Relaxed structures from a DFT study of the aqueous cleavage of the Si-O bond of Si(OH)F2-OH by H3PO4; 3 further explicit waters

They can include metastable forms and fragments. Learned potentials proposed many of the starting structures.

The reactants' complex (2 F, 11 H, 9 O, 1 P and 1 Si atoms, singlet), relaxed in B3LYP-D4 in a continuum of water:
24
pbc="F F F"
O -0.632 1.71 1.417
Si -1.258 2.58 0.214
F -0.085 3.528 -0.325
F -2.347 3.617 0.761
O -1.945 1.744 -0.969
O 1.143 -2.11 -1.125
P 0.455 -0.862 -1.779
O 0.583 -1.091 -3.334
O 1.361 0.388 -1.579
O -0.957 -0.681 -1.316
O -1.288 -0.844 1.421
O 2.009 0.769 0.856
O 1.24 -1.862 1.466
H -0.94 0.76 1.529
H -1.598 0.828 -1.175
H 1.198 -2.095 -0.11
H -0.078 -1.693 -3.72
H 1.653 0.572 -0.6
H -1.334 -0.945 0.441
H -2.135 -1.158 1.775
H 1.933 -0.142 1.217
H 1.216 1.226 1.207
H 1.505 -2.594 2.044
H 0.302 -1.643 1.684

The products' complex (2 F, 11 H, 9 O, 1 P and 1 Si atoms, singlet), relaxed in B3LYP-D4 in a continuum of water:
24
pbc="F F F"
O -0.676 -2.563 -0.113
Si -0.718 -1.581 -1.364
F -2.162 -0.934 -1.564
F -0.46 -2.412 -2.695
O 0.349 -1.643 2.119
O 2.451 0.479 -0.226
P 0.937 0.772 -0.389
O 0.142 0.786 0.873
O 0.904 2.072 -1.227
O 0.376 -0.38 -1.35
O -2.44 1.746 0.555
O -1.408 3.017 -1.596
O 2.956 -1.568 1.21
H -0.326 -2.279 0.788
H 0.207 -0.684 1.937
H 2.686 -0.358 0.338
H -0.043 -1.834 2.985
H -0.044 2.471 -1.413
H -1.559 1.38 0.799
H -2.681 2.341 1.281
H -1.811 2.672 -2.409
H -1.913 2.6 -0.846
H 3.147 -2.353 0.671
H 2.085 -1.748 1.637

An intermediate (2 F, 11 H, 9 O, 1 P and 1 Si atoms, singlet), relaxed in B3LYP-D4 in a continuum of water:
24
pbc="F F F"
O -0.179 -1.879 -0.375
Si 0.717 -0.999 1.004
F -0.59 -1.34 1.907
F 1.463 -0.24 2.319
O 1.953 -2.046 0.739
O -1.631 1.388 -0.144
P -0.139 1.498 -0.639
O 0.024 1.368 -2.108
O 0.352 2.874 -0.091
O 0.685 0.429 0.149
O -2.701 -0.995 -0.677
O 0.681 -1.239 -2.726
O 1.273 2.609 2.313
H -1.148 -1.659 -0.46
H 2.734 -1.91 1.297
H -2.112 0.546 -0.394
H 0.215 -1.725 -1.305
H 0.684 2.84 0.876
H -3.378 -1.295 -0.047
H -3.08 -1.14 -1.56
H 0.523 -0.268 -2.639
H 1.636 -1.338 -2.862
H 1.363 1.64 2.411
H 0.657 2.88 3.012

An intermediate (2 F, 11 H, 9 O, 1 P and 1 Si atoms, singlet), relaxed in B3LYP-D4 in a continuum of water:
24
pbc="F F F"
O 0.929 -1.974 0.156
Si 1.465 -0.951 -1.051
F 1.132 -1.353 -2.597
F 2.957 -1.764 -1.146
O 2.218 0.51 -0.755
O -0.585 1.135 1.148
P -1.001 0.934 -0.345
O -2.494 0.531 -0.438
O -0.913 2.303 -1.043
O -0.133 -0.121 -1.009
O -0.598 -1.214 2.243
O 1.408 2.876 -1.812
O -3.113 -1.387 1.117
H 1.574 -2.658 0.394
H 3.183 0.443 -0.688
H -0.227 -1.41 3.117
H -2.793 -0.245 0.184
H 0.04 2.602 -1.369
H 0.007 -1.619 1.569
H 1.789 3.623 -1.324
H -0.563 0.28 1.7
H 1.853 2.065 -1.455
H -3.834 -1.16 1.725
H -2.302 -1.446 1.675

An intermediate (2 F, 11 H, 9 O, 1 P and 1 Si atoms, singlet), relaxed in B3LYP-D4 in a continuum of water:
24
pbc="F F F"
O -1.285 -0.435 -2.007
Si -0.018 -1.121 -1.216
F 1.076 -0.843 -2.476
F 0.315 -2.706 -1.221
O -1.244 -1.502 0.14
O -0.167 1.882 0.591
P 1.042 0.912 0.875
O 1.125 0.435 2.277
O 2.3 1.721 0.431
O 0.932 -0.27 -0.145
O -0.062 -2.059 2.376
O -2.549 0.716 0.917
O 2.736 1.436 -2.1
H -1.073 -0.049 -2.87
H -1.842 -0.742 0.384
H -1.079 1.523 0.795
H 0.391 -1.19 2.498
H 2.492 1.679 -0.573
H -0.827 -1.808 1.02
H -0.669 -2.145 3.127
H -3.253 1.072 0.349
H -2.927 0.676 1.811
H 2.193 0.657 -2.339
H 2.393 2.162 -2.645
